Relaxed surfaces of Al5PSi18C20N4 (P1)

Miller indices refer to the conventional cell with roughly a = 5.3 Å, b = 6.1 Å, c = 15.1 Å, alpha = 90.0°, beta = 90.0°, gamma = 90.0°. A slab's termination, or an adsorbate's site, needn't be the most stable one. Unless it was free, the lattice is the bulk crystal's, which may come from another functional.

A (010) slab (10 Al, 40 C, 8 N, 2 P and 36 Si atoms), relaxed in r2SCAN with the first 48 atoms held:
96
Lattice="5.3399 0 0 0.0083 15.1366 0 0 0 24.8198" pbc="T T F"
Al 0.005 0.008 10.092
C 3.451 0.631 10.148
Si 3.547 2.534 10.106
C 0.003 3.121 10.096
Si 0.004 5.038 10.094
C 1.782 5.658 10.092
Si 1.783 7.567 10.092
C 3.565 8.167 10.093
Al 3.57 10.127 10.092
N 1.804 10.86 10.101
Si 1.766 12.636 10.082
C 5.341 13.159 10.091
P 2.656 0.029 11.634
Si 0.911 2.528 11.643
C 2.675 3.168 11.639
Si 2.675 5.061 11.636
C 4.456 5.662 11.632
Si 4.455 7.565 11.633
C 0.894 8.176 11.634
Al 0.89 10.139 11.633
N 4.437 10.856 11.644
Si 4.472 12.632 11.624
C 2.675 13.308 11.634
C 0.987 0.624 11.697
C 3.567 0.603 13.123
Si 0.033 0.005 13.172
Si 3.566 2.544 13.166
C 0.002 3.148 13.17
Si 0.003 5.05 13.173
C 1.782 5.663 13.177
Si 1.783 7.568 13.176
C 3.562 8.164 13.174
Al 3.561 10.124 13.175
N 1.788 10.874 13.166
Si 1.779 12.646 13.185
C 5.344 13.238 13.175
C 0.903 0.648 14.648
Si 2.63 0.013 14.718
Si 0.894 2.515 14.704
C 2.677 3.142 14.714
Si 2.676 5.049 14.715
C 4.456 5.657 14.717
Si 4.455 7.565 14.716
C 0.895 8.177 14.715
Al 0.896 10.14 14.716
N 4.449 10.843 14.705
Si 4.458 12.622 14.725
C 2.676 13.245 14.716
C 5.325 3.214 6.993
C 1.77 5.689 7.024
C 3.545 8.215 7.029
N 1.83 10.924 7.049
C 5.343 13.257 7.018
C 3.617 0.693 7.105
Al 3.419 10.058 7.163
Si 5.193 15.027 7.237
Si 3.761 2.441 7.269
Si 0.182 4.952 7.253
Si 1.979 7.441 7.257
Si 1.601 12.555 7.262
C 0.938 0.668 8.431
Si 2.652 0.034 8.513
Si 0.888 2.532 8.457
C 2.651 3.17 8.546
Si 2.673 5.053 8.499
C 4.432 5.692 8.539
Si 4.447 7.586 8.5
C 0.875 8.193 8.53
Al 0.892 10.14 8.491
N 4.461 10.846 8.527
Si 4.461 12.619 8.51
C 2.699 13.277 8.546
Al 5.334 0.03 16.298
C 3.473 0.664 16.319
Si 3.531 2.556 16.331
C 5.323 3.13 16.29
Si 5.34 5.046 16.311
C 1.756 5.695 16.28
Si 1.767 7.595 16.303
C 3.536 8.19 16.285
Al 3.553 10.134 16.317
N 1.794 10.87 16.295
Si 1.759 12.631 16.275
C 0.022 13.208 16.257
Si 4.268 12.569 17.529
P 2.469 15.056 17.539
Si 1.117 2.455 17.574
Si 2.858 4.971 17.556
Si 4.642 7.448 17.553
Al 0.713 10.079 17.647
C 2.673 13.359 17.74
C 2.675 3.227 17.821
C 4.448 5.692 17.792
C 0.861 8.238 17.774
N 4.446 10.938 17.797
C 1.028 0.692 17.882

A (010) slab (10 Al, 40 C, 8 N, 2 P and 36 Si atoms), relaxed in r2SCAN with the first 48 atoms held:
96
Lattice="5.3399 0 0 0.0083 15.1366 0 0 0 24.7255" pbc="T T F"
Si 0.034 0.004 10.049
C 3.568 0.602 10.001
Si 3.566 2.544 10.044
C 0.002 3.148 10.048
N 1.789 10.874 10.044
Si 0.004 5.05 10.051
C 1.782 5.663 10.054
Si 1.783 7.567 10.053
C 3.563 8.164 10.052
Al 3.561 10.123 10.053
Si 1.78 12.645 10.063
C 5.344 13.238 10.052
C 0.903 0.647 11.526
Si 2.631 0.013 11.595
Si 0.895 2.515 11.581
C 2.678 3.141 11.591
Si 2.676 5.049 11.592
C 4.457 5.656 11.594
Si 4.455 7.564 11.594
C 0.895 8.177 11.593
Al 0.896 10.14 11.594
N 4.45 10.843 11.582
Si 4.459 12.621 11.602
C 2.676 13.245 11.594
Al 0.005 0.008 13.133
Si 3.547 2.534 13.147
C 0.003 3.121 13.137
Si 0.004 5.038 13.135
C 1.782 5.658 13.133
Si 1.783 7.567 13.133
C 3.565 8.167 13.134
Al 3.57 10.127 13.133
N 1.804 10.86 13.142
Si 1.766 12.636 13.123
C 5.341 13.159 13.132
C 3.451 0.631 13.189
P 2.656 0.029 14.675
C 0.987 0.624 14.737
Si 0.911 2.528 14.684
C 2.675 3.168 14.68
Si 2.675 5.061 14.677
C 4.456 5.662 14.673
Si 4.455 7.565 14.674
C 0.894 8.176 14.675
Al 0.89 10.139 14.674
N 4.437 10.856 14.685
Si 4.472 12.632 14.665
C 2.675 13.308 14.675
C 5.333 13.171 6.902
C 5.311 3.151 6.971
C 1.759 5.677 6.98
C 3.543 8.214 6.989
N 1.878 10.926 7.039
C 3.488 0.7 7.098
Al 3.456 10.065 7.133
Al 5.232 15.056 7.054
Si 3.708 2.437 7.243
Si 0.179 4.915 7.207
Si 1.974 7.439 7.213
Si 1.592 12.553 7.191
Al 0.899 10.148 8.449
Si 4.488 12.646 8.42
P 2.663 0.058 8.475
C 0.985 0.63 8.535
Si 0.891 2.518 8.46
C 2.636 3.188 8.521
Si 2.665 5.061 8.463
C 4.431 5.683 8.486
Si 4.447 7.581 8.453
C 0.872 8.194 8.488
N 4.467 10.867 8.516
C 2.699 13.345 8.489
C 3.57 0.63 16.181
C 5.319 3.154 16.232
C 1.759 5.689 16.248
C 3.536 8.191 16.247
N 1.798 10.892 16.234
C 0.032 13.287 16.232
Si 0.026 0.034 16.253
Si 3.547 2.553 16.257
Si 5.338 5.054 16.264
Si 1.769 7.59 16.267
Al 3.558 10.138 16.276
Si 1.788 12.654 16.278
Si 1.083 2.443 17.515
Si 2.861 4.941 17.518
Si 4.64 7.445 17.515
Si 4.277 12.565 17.51
Al 0.745 10.075 17.596
Si 2.5 15.048 17.554
C 0.916 0.695 17.731
C 0.864 8.233 17.735
N 4.494 10.938 17.726
C 2.671 3.179 17.762
C 4.444 5.684 17.752
C 2.687 13.291 17.759

A (001) slab (5 Al, 20 C, 4 N, 1 P and 18 Si atoms), relaxed in r2SCAN with the first 16 atoms held:
48
Lattice="5.3399 0 0 -0.0003 6.1633 0 0 0 27.2236" pbc="T T F"
C 3.557 -0.001 12.101
C 0.886 1.541 12.092
C 3.554 3.081 12.104
C 0.887 4.622 12.091
Si 4.447 1.539 12.703
Si 1.775 3.082 12.701
Si 4.447 4.623 12.704
Si 1.775 6.162 12.701
C 4.448 1.539 14.606
C 1.774 3.083 14.605
C 4.448 4.623 14.611
C 1.774 6.162 14.61
Si 5.336 0.001 15.229
Si 2.667 1.542 15.207
Si 5.335 3.079 15.218
Si 2.668 4.621 15.219
C 5.337 0 7.195
C 2.667 1.54 7.194
C 5.337 3.081 7.196
C 2.667 4.622 7.194
Si 1.777 0 7.598
Si 4.447 1.54 7.601
Si 1.777 3.081 7.599
Si 4.447 4.622 7.6
N 1.777 0 9.431
N 4.446 1.54 9.434
N 1.778 3.081 9.432
N 4.445 4.622 9.433
Al 0.886 1.54 10.107
Al 3.556 3.081 10.112
Al 0.886 4.622 10.106
Al 3.556 6.163 10.111
C 2.669 1.544 17.12
C 2.672 4.621 17.138
C 5.339 3.079 17.154
C 5.336 6.162 17.19
Si 0.919 1.543 17.729
Si 3.542 3.076 17.738
Si 0.913 4.616 17.742
Si 3.523 0.01 17.765
C 3.44 0.055 19.662
C 1.011 1.593 19.697
C 3.564 3.034 19.674
C 0.945 4.559 19.699
Si 0.022 3.065 19.883
Al 5.322 0.004 19.991
Si 2.698 4.628 20.434
P 2.7 1.543 20.456

A (1-10) slab (15 Al, 60 C, 12 N, 3 P and 54 Si atoms), relaxed in r2SCAN with the first 52 atoms held:
144
Lattice="8.1546 0 0 -0.0063 15.1366 0 0 0 26.0181" pbc="T T F"
Al 5.237 4.997 10.983
C 5.241 6.96 10.986
Si 5.258 12.608 10.996
C 5.349 14.512 11.019
C 3.491 1.976 11.32
Si 3.494 10.097 11.323
C 3.495 12.015 11.323
Al 3.493 15.128 11.327
Si 1.756 2.514 11.655
N 1.735 4.293 11.662
Si 1.748 7.571 11.66
C 1.749 9.479 11.662
Al -0.003 5.012 11.992
C -0.002 6.971 11.995
Si 8.148 12.591 12.005
C 8.117 14.533 12.035
C 6.407 1.827 12.331
Si 6.408 10.074 12.333
C 6.41 11.968 12.332
P 6.395 15.106 12.322
Si 4.639 2.499 12.66
N 4.678 4.275 12.677
Si 4.658 7.568 12.669
C 4.657 9.477 12.669
Al 2.914 4.995 13.005
C 2.912 6.958 13.006
Si 2.903 12.62 13.015
C 2.866 14.488 13.059
C 1.165 1.897 13.339
Si 1.163 10.085 13.343
C 1.16 11.987 13.344
Si 1.181 15.13 13.368
Si 7.576 2.503 13.696
N 7.569 4.279 13.657
Si 7.572 7.569 13.679
C 7.572 9.473 13.681
C 5.792 14.504 13.896
Al 5.828 5.008 14.018
C 5.825 6.968 14.014
Si 5.823 12.601 13.995
C 4.08 1.89 14.349
Si 4.05 15.122 14.319
Si 4.078 10.086 14.353
C 4.078 11.993 14.356
Si 2.335 2.489 14.674
N 2.327 4.26 14.694
Si 2.33 7.567 14.685
C 2.33 9.471 14.685
Al 0.579 4.995 15.019
C 0.583 6.959 15.022
Si 0.6 12.607 15.032
C 0.691 14.51 15.055
C 1.865 14.448 7.044
C 8.128 1.983 7.219
Si 1.65 12.748 7.18
Al 0.175 0.135 7.349
C 0.042 11.981 7.267
Si 7.986 10.255 7.514
C 6.415 9.464 7.622
N 6.337 4.269 7.681
Si 6.639 2.627 7.808
Si 6.226 7.709 7.89
C 4.647 6.948 7.964
Al 4.801 5.071 8.104
P 2.922 0.059 8.241
C 2.967 11.897 8.18
Si 4.594 12.749 8.212
C 4.539 14.48 8.2
C 2.899 1.802 8.322
Si 1.203 2.557 8.456
C 1.207 9.408 8.478
Si 2.874 10.137 8.522
N 1.167 4.271 8.672
Al 7.639 4.937 8.853
C 7.58 6.937 8.898
Si 1.079 7.624 8.9
Si 7.563 12.662 8.896
C 7.52 14.496 8.974
Si 5.823 10.1 9.246
Si 5.846 0.018 9.31
C 5.8 1.894 9.301
C 5.846 11.966 9.292
Si 4.028 2.477 9.593
N 4.05 4.287 9.625
Si 4.08 7.53 9.596
C 4.093 9.447 9.638
Al 2.29 4.927 9.92
C 2.268 14.504 9.888
C 2.338 6.944 9.965
Si 2.305 12.666 10.007
Si 0.559 0.031 10.279
C 0.586 1.905 10.306
C 0.571 11.985 10.292
Si 0.545 10.124 10.385
Si 7.019 2.507 10.634
C 6.975 9.464 10.629
N 6.978 4.291 10.664
Si 6.97 7.558 10.688
C 6.994 1.971 15.369
Si 6.973 10.117 15.367
C 6.995 12.041 15.372
Al 6.991 15.121 15.361
Si 5.257 2.517 15.67
N 5.224 4.282 15.723
Si 5.228 7.591 15.692
C 5.238 9.485 15.698
Al 3.482 5.012 16.047
C 3.494 6.975 16.018
C 3.461 14.505 16.046
Si 3.543 12.56 16.086
C 1.76 1.808 16.361
Si 1.77 10.06 16.387
C 1.797 11.951 16.358
P 1.761 15.108 16.355
Si 0.008 2.486 16.73
N 0.019 4.254 16.726
Si 0.032 7.553 16.744
C 0.033 9.456 16.712
C 6.442 6.946 17.036
Al 6.429 5.001 17.1
Si 4.715 0 17.223
Si 6.361 12.571 17.174
C 6.351 14.449 17.237
C 4.664 12 17.374
C 4.616 1.818 17.458
Si 4.627 10.172 17.524
C 2.975 9.383 17.572
N 2.872 4.222 17.782
Si 2.86 7.559 17.849
Si 0.95 12.684 17.797
Si 2.843 2.418 17.851
Al 1.215 5.082 17.913
C 1.146 14.461 17.864
C 1.167 6.917 18.007
Si 7.716 0.11 18.132
Si 7.367 10.194 18.188
C 7.591 1.861 18.375
Si 5.982 2.566 18.437
C 7.624 11.949 18.395
Si 5.603 7.694 18.49
N 5.777 4.187 18.686
C 5.862 9.441 18.689
Al 4.194 5.057 18.865
C 4.124 6.889 19.003

A (100) slab (10 Al, 40 C, 8 N, 2 P and 36 Si atoms), relaxed in r2SCAN with the first 40 atoms held:
96
Lattice="6.1633 0 0 -0.0011 15.1366 0 0 0 24.6117" pbc="T T F"
Si 3.092 2.487 10.517
Si 6.152 2.497 10.504
N 0.007 4.273 10.542
N 3.073 4.259 10.527
Si 3.082 7.566 10.524
Si 6.162 7.566 10.524
C 3.083 9.47 10.524
C 6.161 9.475 10.524
C 1.54 1.825 11.413
C 4.623 1.888 11.414
Si 1.542 10.071 11.417
Si 4.621 10.084 11.418
C 1.545 11.965 11.418
C 4.619 11.991 11.421
P 1.54 15.104 11.401
Si 4.623 15.12 11.375
C 0.053 14.501 12.196
Al 3.081 5.009 12.3
Al 6.162 5.005 12.31
C -0.001 6.966 12.305
C 3.081 6.968 12.303
Si 0.011 12.598 12.29
Si 3.072 12.588 12.309
C 3.029 14.529 12.312
Si 1.53 2.499 13.21
Si 4.631 2.51 13.196
N 1.551 4.276 13.176
N 4.611 4.289 13.188
Si 1.539 7.566 13.196
Si 4.622 7.567 13.196
C 1.538 9.47 13.198
C 4.623 9.475 13.198
C 3.081 1.893 14.081
C 6.161 1.972 14.079
Si 0 10.093 14.086
Si 3.079 10.081 14.085
C 0.001 12.01 14.086
C 3.076 11.983 14.085
Si 3.077 15.127 14.118
Al 6.161 15.123 14.089
Al 0.025 5.047 7.109
Al 3.053 5.067 7.101
C 3.086 6.898 7.114
C 6.158 6.876 7.118
Si 1.536 2.371 7.586
N 4.608 4.168 7.726
N 1.549 4.211 7.796
Si 1.536 7.551 7.8
Si 4.626 7.552 7.812
C 1.533 9.392 8.091
C 4.63 9.398 8.094
Si 4.629 2.514 8.172
C 3.061 1.808 8.69
C 0.034 1.863 8.669
Si 0.001 10.233 8.653
Si 3.08 10.177 8.676
C 3.078 12.007 8.829
C 0.006 12.079 8.776
Al 0.018 14.998 8.807
Si 3.083 15.051 8.886
Al 1.539 4.993 9.603
Si 1.54 12.576 9.601
Si 4.626 12.586 9.581
Al 4.622 5.02 9.658
C 1.541 6.952 9.693
C 4.621 6.957 9.691
C 1.604 14.473 9.749
C 4.575 14.452 9.652
Si 4.611 12.669 14.916
C 1.54 6.933 15.041
C 4.622 6.911 15.041
Si 1.55 12.638 14.991
C 1.596 14.483 15.037
C 4.56 14.469 14.969
Al 1.537 4.879 15.083
Al 4.622 4.854 15.094
Si 3.087 7.652 15.595
Si 6.157 7.65 15.603
N 0.011 4.278 15.832
N 3.067 4.26 15.812
Si 0.02 2.56 15.928
C 3.065 9.44 15.95
Si 3.057 2.556 15.961
C 0.013 9.444 15.951
Si 4.62 10.178 16.495
C 4.624 1.838 16.558
P 1.55 0.057 16.746
C 1.535 1.783 16.652
Si 4.615 0.043 16.757
C 1.546 11.895 16.814
C 4.617 11.934 16.917
Si 1.542 9.976 17.096
Si 0.045 12.75 17.412
C 0.047 14.476 17.406
Si 3.035 12.754 17.455
C 3.033 14.482 17.464

A (101) slab (15 Al, 60 C, 12 N, 3 P and 54 Si atoms), relaxed in r2SCAN with the first 56 atoms held:
144
Lattice="6.1633 0 0 -0.0009 16.0536 0 0 0 29.2318" pbc="T T F"
Si 0 7.744 11.367
Si 3.079 7.733 11.362
C 3.076 9.527 11.995
C 0.002 9.552 12.005
Si 3.082 4.767 12.202
Si 6.162 4.767 12.202
C 3.083 6.563 12.836
C 6.161 6.568 12.837
Al 3.081 1.765 13.026
Al 6.162 1.758 13.034
Si 4.609 9.827 13.047
Al 6.161 12.487 13.043
Si 4.63 15.164 13.041
Si 1.549 9.809 13.058
Si 3.077 12.481 13.072
Si 1.529 15.149 13.05
N 1.551 0.782 13.609
N 4.611 0.79 13.625
C 3.081 3.612 13.681
C 6.162 3.609 13.682
C 4.554 11.585 13.677
C 3.08 14.288 13.67
C 6.16 14.363 13.694
C 1.602 11.579 13.765
Si 1.542 6.833 13.878
Si 4.621 6.844 13.883
C 1.545 8.618 14.509
C 4.619 8.642 14.52
Si 1.539 3.879 14.722
Si 4.622 3.879 14.722
C 1.538 5.673 15.357
C 4.623 5.678 15.359
Al 1.539 0.861 15.538
Al 4.622 0.858 15.544
Si 0.011 8.925 15.542
P 1.54 11.584 15.537
Si 4.623 11.608 15.518
Si 3.091 14.255 15.541
Si 6.151 14.268 15.532
Si 3.072 8.91 15.556
C 0.053 10.751 16.086
N 3.072 15.922 16.14
C 1.54 2.711 16.195
C 4.621 2.709 16.196
C 3.029 10.739 16.205
C 1.539 13.332 16.165
C 4.622 13.391 16.187
N 0.006 15.93 16.159
Si 0 5.965 16.402
Si 3.079 5.954 16.397
C 3.076 7.748 17.03
C 0.001 7.773 17.04
Si 3.082 2.988 17.237
Si 6.161 2.988 17.237
C 3.082 4.784 17.87
C 6.161 4.789 17.872
C 3.08 10.497 7.455
C 6.161 10.523 7.462
Si 4.606 0.837 7.695
Si 3.022 14.168 7.802
C 0 9.219 7.87
C 3.079 9.193 7.864
Al 6.134 3.534 8.134
Al 3.112 3.552 8.13
Si 1.553 11.378 8.099
Si 4.606 11.395 8.055
Al 0.02 14.171 8.102
Si 1.557 0.794 8.304
N 1.552 2.501 8.409
N 4.614 2.511 8.501
C 4.549 13.237 8.471
C 6.147 0.014 8.554
C 3.095 15.987 8.566
C 0.002 5.272 8.719
C 3.079 5.287 8.72
C 1.609 13.215 8.666
Si 1.54 8.737 8.866
Si 4.62 8.757 8.87
Si 1.538 5.651 9.608
Si 4.624 5.651 9.611
C 1.542 10.44 9.689
C 4.618 10.482 9.687
C 1.537 7.464 10.253
C 4.624 7.474 10.252
Si 4.613 13.37 10.425
Al 1.543 2.685 10.532
Al 4.619 2.659 10.47
P 1.541 13.34 10.498
Si 3.091 16.023 10.463
Si 6.151 16.036 10.469
Si 0.007 10.75 10.62
Si 3.072 10.73 10.63
N 0.009 1.649 11.071
N 3.072 1.646 11.067
C 0.04 12.577 11.063
C 1.54 15.1 11.096
C 4.621 15.163 11.095
C 1.54 4.516 11.182
C 4.622 4.498 11.179
C 3.035 12.558 11.171
Si 1.547 8.064 18.094
Si 4.61 8.075 18.088
Al 0.001 10.734 18.1
Si 3.07 10.712 18.128
Si 1.53 13.387 18.138
Si 4.629 13.399 18.125
Al 3.081 15.98 18.088
Al 6.16 15.97 18.099
C 3.081 1.807 18.698
C 6.161 1.805 18.703
C 4.561 9.81 18.698
C 3.083 12.503 18.704
C 6.158 12.59 18.728
N 1.55 15.081 18.676
N 4.609 15.087 18.697
C 1.592 9.795 18.776
Si 1.54 5.073 18.888
Si 4.621 5.085 18.898
C 1.544 6.81 19.547
C 4.617 6.836 19.573
Si 1.541 2.149 19.669
Si 4.62 2.151 19.673
C 1.539 3.903 20.327
C 4.621 3.912 20.338
Si 0.017 7.219 20.527
Si 3.062 7.194 20.561
P 1.544 9.803 20.597
Si 4.618 9.797 20.621
Si 3.056 12.541 20.708
Si 0.02 12.563 20.675
Al 1.537 15.09 20.764
Al 4.62 15.07 20.762
C 0.05 8.937 21.028
C 1.535 11.536 21.037
C 4.624 11.616 20.958
C 3.03 8.925 21.075
N 0.007 14.199 21.179
N 3.068 14.185 21.152
C 1.541 1.031 21.309
C 4.619 1.025 21.314
Si 0.004 4.282 21.417
Si 3.075 4.286 21.399
Si 3.081 1.869 21.871
Si 6.161 1.869 21.866

A (1-21) slab (20 Al, 80 C, 16 N, 4 P and 72 Si atoms), relaxed in r2SCAN with the first 96 atoms held:
192
Lattice="12.3303 0 0 -4.6327 15.3707 0 0 0 23.4817" pbc="T T F"
Si 1.551 1.381 9.622
Si 4.624 1.373 9.59
Si 7.714 1.396 9.6
Si 10.767 1.381 9.603
Si -1.524 11.644 9.61
Si 1.536 11.627 9.614
Si 7.696 11.641 9.588
Si 4.616 11.655 9.621
C 7.634 13.53 9.837
N 1.531 3.137 9.896
N 4.622 3.114 9.919
N 7.696 3.145 9.922
N 10.809 3.129 9.915
C -1.431 13.52 9.933
Si 0 8.995 10.043
Si 3.079 9.005 10.047
Si 6.165 9.006 10.048
Si 9.247 9.017 10.047
C 1.516 13.532 9.989
C 4.596 13.485 9.998
C -3.084 10.906 10.379
C 0.002 10.86 10.37
C 3.077 10.878 10.38
C 6.166 10.884 10.382
Si -1.543 6.372 10.485
Si 1.54 6.374 10.487
Si 4.622 6.372 10.483
Si 7.707 6.375 10.485
C 1.541 8.248 10.819
C 4.622 8.248 10.814
C -1.545 8.252 10.817
C 7.708 8.253 10.817
Al 0.004 3.696 10.919
Al 3.078 3.685 10.913
Al 6.162 3.7 10.914
Al 9.249 3.684 10.914
Al -3.084 13.971 10.924
P -0.017 13.952 10.911
Si 3.105 13.971 10.941
Si 6.127 13.97 10.899
C 4.625 0.409 11.239
C 10.791 0.471 11.25
C 7.706 0.478 11.251
C 1.538 0.556 11.265
C 0 5.627 11.257
C 3.081 5.618 11.255
C 6.163 5.63 11.257
C 9.248 5.617 11.256
Si 0.009 0.932 12.229
Si 3.062 0.917 12.232
Si 9.249 0.909 12.219
Si -3.089 11.191 12.25
Si -0.01 11.177 12.217
Si 3.101 11.18 12.238
Si 6.161 11.163 12.243
Si 6.176 0.917 12.25
N 9.247 2.65 12.547
N 3.103 2.665 12.543
N 6.156 2.672 12.524
C -0.071 13.066 12.465
N -0.009 2.681 12.551
C -3.11 13.021 12.626
C 3.194 13.056 12.561
C 6.141 13.068 12.618
Si -1.54 8.542 12.677
Si 4.625 8.531 12.672
Si 7.704 8.541 12.676
Si 1.541 8.553 12.676
C -1.54 10.42 13.01
C 1.541 10.442 13.008
C 4.626 10.396 12.999
C 7.702 10.414 13.008
Si 0.001 5.911 13.114
Si 3.081 5.908 13.114
Si 6.165 5.91 13.115
Si 9.247 5.908 13.112
C 0.003 7.789 13.446
C 3.08 7.788 13.445
C 6.166 7.784 13.447
C 9.247 7.784 13.442
Al 1.544 3.22 13.542
Al 4.629 3.232 13.548
Al 7.702 3.221 13.541
Al 10.787 3.236 13.543
Si -1.579 13.506 13.528
P 4.608 13.488 13.539
Al 1.541 13.507 13.553
Si 7.73 13.507 13.569
C 0.001 0.014 13.879
C 3.086 0.007 13.878
C 6.163 0.092 13.893
C -1.542 5.166 13.885
C 1.542 5.153 13.884
C 4.625 5.163 13.886
C 7.706 5.154 13.883
C 4.617 15.316 13.868
Si 0.005 1.9 7.002
Si 3.07 1.926 7.015
Si 5.658 1.897 7.095
Si 9.77 1.949 7.143
Si -1.533 9.44 7.214
Si 1.508 9.45 7.246
Si 7.684 9.417 7.214
Si 4.663 9.464 7.245
Si -0.006 12.214 7.229
Si 3.058 12.216 7.241
Si 6.196 12.22 7.215
N 6.131 3.495 7.33
N 9.29 3.552 7.297
Si -3.097 12.185 7.275
C 3.001 13.923 7.318
C 6.303 13.938 7.341
N 0.017 3.562 7.379
N 3.067 3.595 7.354
C -0.035 13.932 7.385
C -3.121 13.905 7.529
C -1.541 11.3 7.678
C 1.526 11.291 7.693
C 4.632 11.329 7.662
C 7.701 11.263 7.669
Al 7.71 4.008 8.148
C -0.009 8.701 8.133
C 3.088 8.724 8.082
C 9.242 8.703 8.106
Al 1.543 4.1 8.2
Al 4.601 4.113 8.184
Al 10.818 4.128 8.191
Si 0 6.922 8.186
Si 3.083 6.93 8.168
Si 6.172 6.908 8.188
Si 9.238 6.913 8.173
C 6.167 8.694 8.152
Si 1.519 14.428 8.202
Al 4.627 14.442 8.193
P 7.694 14.411 8.258
Si -1.534 14.45 8.272
C 7.706 6.021 8.54
C 0.008 0.845 8.627
C 3.074 0.921 8.641
C 6.165 0.904 8.61
C 9.244 0.998 8.621
C -1.545 6.071 8.568
C 1.544 6.075 8.568
C 4.622 6.066 8.564
Si 1.586 0.421 14.882
Si 4.566 0.445 14.904
Si 7.741 0.41 14.897
Si 10.73 0.369 14.93
Si -1.514 10.599 14.914
Si 4.617 10.654 14.852
Si 7.751 10.733 14.941
Si 1.525 10.698 14.974
C 4.563 12.494 14.988
C -1.528 12.431 15.136
N 1.55 2.141 15.244
N 7.724 2.138 15.249
N 10.775 2.109 15.248
N 4.622 2.176 15.236
C 7.847 12.669 15.25
Si 0.016 8.134 15.388
Si 9.245 8.127 15.363
Si 3.083 8.169 15.399
C 1.519 12.61 15.401
Si 6.178 8.247 15.464
C 9.258 9.931 15.538
C 0.016 9.928 15.58
C 3.089 10 15.565
C 6.175 10.124 15.642
Si -1.538 5.409 15.846
Si 1.546 5.413 15.839
Si 7.702 5.44 15.826
Si 4.634 5.453 15.824
C -1.536 7.261 15.822
C 1.556 7.264 15.836
C 4.642 7.327 15.843
C 7.695 7.304 15.851
Al -0.004 2.865 16.032
Al 6.17 2.897 16.032
Si -0.096 13.128 15.988
Al 3.09 2.891 16.067
Al 9.251 2.877 16.072
Si 3.172 12.949 16.112
P -2.932 12.993 16.143
Al 6.123 12.716 16.188
C -2.26 14.671 16.195
C 3.906 14.693 16.33
C -0.819 14.778 16.321
C 0.003 4.649 16.418
C 3.096 4.688 16.424
C 6.167 4.686 16.419
C 9.242 4.673 16.419
C 5.287 14.638 16.367
